Relaxed structures: I4/mmm Ba4Sb2O(001) on I-4 Cu2ZnSnS4(100)

2 cells of Ba4Sb2O(001) on 1 of Cu2ZnSnS4(100), with [010] along [010]; the film is strained by +2.8% and +2.5% in the plane and −1.4% along its normal. The learned potential PET-MAD placed the film on the substrate, for up to three pairs of terminations. DFT then relaxed up to 6 Å on each side of the interface, with the rest of the substrate held and the rest of the film rigid, and the same atoms of each slab alone.

The interface (24 Ba, 18 Cu, 6 O, 36 S, 12 Sb, 9 Sn and 9 Zn atoms), relaxed in r2SCAN+rVV10:
114
Lattice="5.3958 0 0 0 10.7689 0 0 0 64" pbc="T T F"
S 1.843 4.797 7.029
S 3.369 6.274 7.133
Sn 2.123 8.341 8.243
Zn 5.387 5.524 8.419
Cu 2.264 3.329 8.618
Cu 0.347 10.395 9.008
S 1.499 1.409 9.551
S 4.068 4.079 9.704
S 4.008 9.297 9.716
S 1.252 6.74 9.927
Cu 2.706 5.37 11.022
Zn 2.773 10.751 11.015
Sn 0.036 2.68 11.107
Cu 5.345 8.118 11.169
S 4.066 6.667 12.374
S 1.294 9.521 12.384
S 4.011 1.289 12.5
S 1.458 4.083 12.482
Cu 0 0 13.779
Cu 2.698 2.692 13.779
Zn 0 5.385 13.779
Sn 2.698 8.077 13.779
S 1.393 1.3 15.05
S 3.968 4.085 15.084
S 1.305 6.684 15.207
S 4.125 9.469 15.172
Zn 2.698 0 16.477
Sn 0 2.692 16.477
Cu 2.698 5.385 16.477
Cu 0 8.077 16.477
S 4.091 6.684 17.747
S 1.27 9.469 17.782
S 4.003 1.3 17.904
S 1.428 4.085 17.87
Cu 0 0 19.175
Cu 2.698 2.692 19.175
Zn 0 5.385 19.175
Sn 2.698 8.077 19.175
S 1.393 1.3 20.445
S 3.968 4.085 20.48
S 1.305 6.684 20.602
S 4.125 9.469 20.568
Zn 2.698 0 21.873
Sn 0 2.692 21.873
Cu 2.698 5.385 21.873
Cu 0 8.077 21.873
S 4.091 6.684 23.143
S 1.27 9.469 23.178
S 4.003 1.3 23.3
S 1.428 4.085 23.266
Cu 0 0 24.571
Cu 2.698 2.692 24.571
Zn 0 5.385 24.571
Sn 2.698 8.077 24.571
S 1.41 1.288 25.823
S 3.986 4.04 25.875
S 1.256 6.726 25.984
S 4.115 9.493 25.977
Cu 2.615 5.339 27.16
Sn 0.015 2.631 27.265
Cu 0.032 8.16 27.345
Zn 2.648 10.751 27.303
S 3.989 6.678 28.358
S 1.388 4.112 28.643
S 1.265 9.562 28.682
S 4.03 1.274 28.773
Cu 3.132 3.154 29.58
Zn 5.278 5.448 29.799
Sn 2.961 8.303 29.921
S 1.081 6.945 31.03
S 3.995 4.222 31.383
Cu 5.056 8.701 31.375
Ba 3.246 0.948 32.019
Ba 3.152 6.669 33.133
Sb 0.093 3.795 33.449
Sb 0.266 9.64 33.633
O 2.909 6.679 35.943
Ba 0.176 1.334 36.026
Ba 2.862 3.936 35.961
Ba 0.221 6.768 36.025
Ba 2.894 9.52 35.973
O 2.867 1.357 36.435
Sb 0.174 4.041 38.412
Sb 0.174 9.425 38.412
Ba 2.871 1.349 39.001
Ba 2.871 6.734 39.001
Ba 0.174 4.041 41.897
Ba 0.174 9.425 41.897
Sb 2.872 1.348 42.485
Sb 2.872 6.732 42.485
Ba 0.174 1.349 44.942
O 0.174 4.041 44.942
Ba 2.872 4.04 44.942
Ba 0.174 6.733 44.942
O 0.174 9.425 44.942
Ba 2.872 9.425 44.942
Sb 2.872 1.349 47.398
Sb 2.872 6.733 47.398
Ba 0.173 4.041 47.987
Ba 0.173 9.426 47.987
Ba 2.872 1.349 50.883
Ba 2.872 6.733 50.883
Sb 0.174 4.04 51.471
Sb 0.174 9.425 51.471
Ba 0.173 1.347 54.047
Ba 2.875 4.043 54.043
Ba 0.173 6.731 54.047
Ba 2.875 9.427 54.043
O 2.877 1.35 54.346
O 2.877 6.734 54.346
Sb 0.175 4.04 56.404
Sb 0.175 9.425 56.404
Ba 2.872 1.351 56.948
Ba 2.872 6.735 56.948

The strained slab of I4/mmm Ba4Sb2O(001) alone (24 Ba, 6 O and 12 Sb atoms), relaxed in r2SCAN+rVV10:
42
Lattice="5.3958 0 0 0 10.7689 0 0 0 38.4" pbc="T T F"
Ba 2.87 1.345 7.215
Ba 2.871 6.727 7.215
Sb 0.173 4.036 7.719
Sb 0.173 9.42 7.719
O 2.872 1.345 9.816
O 2.87 6.729 9.817
Ba 0.172 1.343 10.095
Ba 2.87 4.035 10.101
Ba 0.174 6.728 10.095
Ba 2.871 9.419 10.098
Sb 0.174 4.034 12.679
Sb 0.174 9.419 12.679
Ba 2.872 1.342 13.267
Ba 2.872 6.727 13.267
Ba 0.174 4.034 16.164
Ba 0.174 9.419 16.164
Sb 2.872 1.341 16.752
Sb 2.872 6.726 16.752
Ba 0.174 1.342 19.208
O 0.174 4.034 19.208
Ba 2.872 4.034 19.208
Ba 0.174 6.727 19.208
O 0.174 9.418 19.208
Ba 2.872 9.418 19.208
Sb 2.872 1.342 21.665
Sb 2.872 6.726 21.665
Ba 0.174 4.035 22.253
Ba 0.174 9.419 22.253
Ba 2.872 1.342 25.15
Ba 2.872 6.726 25.15
Sb 0.174 4.034 25.738
Sb 0.174 9.418 25.738
Ba 0.173 1.34 28.314
Ba 2.875 4.036 28.31
Ba 0.173 6.725 28.314
Ba 2.875 9.42 28.31
O 2.877 1.343 28.613
O 2.877 6.728 28.613
Sb 0.176 4.034 30.67
Sb 0.176 9.418 30.67
Ba 2.872 1.344 31.215
Ba 2.872 6.729 31.215

The interface (24 Ba, 18 Cu, 6 O, 36 S, 12 Sb, 9 Sn and 9 Zn atoms), relaxed in r2SCAN+rVV10:
114
Lattice="5.3958 0 0 0 10.7689 0 0 0 64" pbc="T T F"
S 1.429 9.623 6.731
S 3.938 6.584 6.795
Sn 2.661 8.156 8.044
Cu 0.255 10.191 8.437
Zn 5.148 5.97 8.495
Cu 2.686 2.675 9.263
S 1.24 1.166 9.589
S 4.138 4.163 9.641
S 1.423 6.748 9.739
S 4.058 9.38 9.719
Cu 2.729 5.372 11.016
Cu 0.019 8.05 11
Zn 2.709 10.719 11.013
Sn 0.029 2.676 11.104
S 4.102 6.687 12.315
S 1.463 4.11 12.45
S 1.262 9.462 12.354
S 3.975 1.28 12.478
Cu 0 0 13.742
Cu 2.698 2.692 13.742
Zn 0 5.385 13.742
Sn 2.698 8.077 13.742
S 1.393 1.3 15.012
S 3.968 4.085 15.047
S 4.125 9.469 15.135
S 1.305 6.684 15.169
Zn 2.698 0 16.44
Sn 0 2.692 16.44
Cu 2.698 5.385 16.44
Cu 0 8.077 16.44
S 4.091 6.684 17.71
S 1.27 9.469 17.745
S 1.428 4.085 17.832
S 4.003 1.3 17.867
Cu 0 0 19.138
Cu 2.698 2.692 19.138
Zn 0 5.385 19.138
Sn 2.698 8.077 19.138
S 1.393 1.3 20.408
S 3.968 4.085 20.443
S 4.125 9.469 20.53
S 1.305 6.684 20.565
Zn 2.698 0 21.835
Sn 0 2.692 21.835
Cu 2.698 5.385 21.835
Cu 0 8.077 21.835
S 4.091 6.684 23.106
S 1.27 9.469 23.141
S 1.428 4.085 23.228
S 4.003 1.3 23.263
Cu 0 0 24.533
Cu 2.698 2.692 24.533
Zn 0 5.385 24.533
Sn 2.698 8.077 24.533
S 1.411 1.303 25.797
S 3.949 4.067 25.826
S 1.298 6.679 25.947
S 4.095 9.502 25.937
Sn 5.325 2.608 27.246
Cu 2.564 5.229 27.225
Cu 0.063 8.123 27.229
Zn 2.597 10.736 27.286
S 3.99 6.679 28.272
S 1.228 9.489 28.643
S 4.126 1.067 28.817
S 1.262 4.107 28.756
Cu 2.765 2.661 29.093
Zn 0.427 6.228 29.399
Sn 3.231 8.456 29.854
Cu 5.108 10.262 30.298
S 1.607 6.976 31.076
S 4.915 10.546 32.542
Ba 2.089 4.393 32.645
Ba 2.174 9.151 33.231
Sb 4.799 2.085 33.563
Sb 4.717 6.521 33.947
O 2.096 9.539 35.853
Ba 4.798 9.522 35.994
Ba 2.078 1.512 36.144
Ba 2.06 6.692 36.31
Ba 4.773 4.098 36.408
O 2.076 4.078 36.709
Sb 4.776 1.396 38.711
Sb 4.776 6.78 38.711
Ba 2.077 4.088 39.3
Ba 2.077 9.473 39.3
Ba 4.775 1.396 42.196
Ba 4.775 6.78 42.196
Sb 2.078 4.087 42.784
Sb 2.078 9.472 42.784
Ba 2.077 1.395 45.24
O 4.775 1.396 45.241
Ba 4.775 4.088 45.241
Ba 2.077 6.78 45.24
O 4.775 6.78 45.241
Ba 4.775 9.473 45.241
Sb 2.078 4.088 47.697
Sb 2.078 9.472 47.697
Ba 4.775 1.396 48.285
Ba 4.775 6.781 48.285
Ba 2.077 4.088 51.182
Ba 2.077 9.473 51.182
Sb 4.776 1.395 51.77
Sb 4.776 6.78 51.77
Ba 2.081 1.398 54.342
Ba 4.775 4.086 54.346
Ba 2.081 6.782 54.342
Ba 4.775 9.471 54.346
O 2.082 4.089 54.645
O 2.082 9.474 54.645
Sb 4.777 1.395 56.703
Sb 4.777 6.78 56.703
Ba 2.077 4.09 57.247
Ba 2.077 9.475 57.247
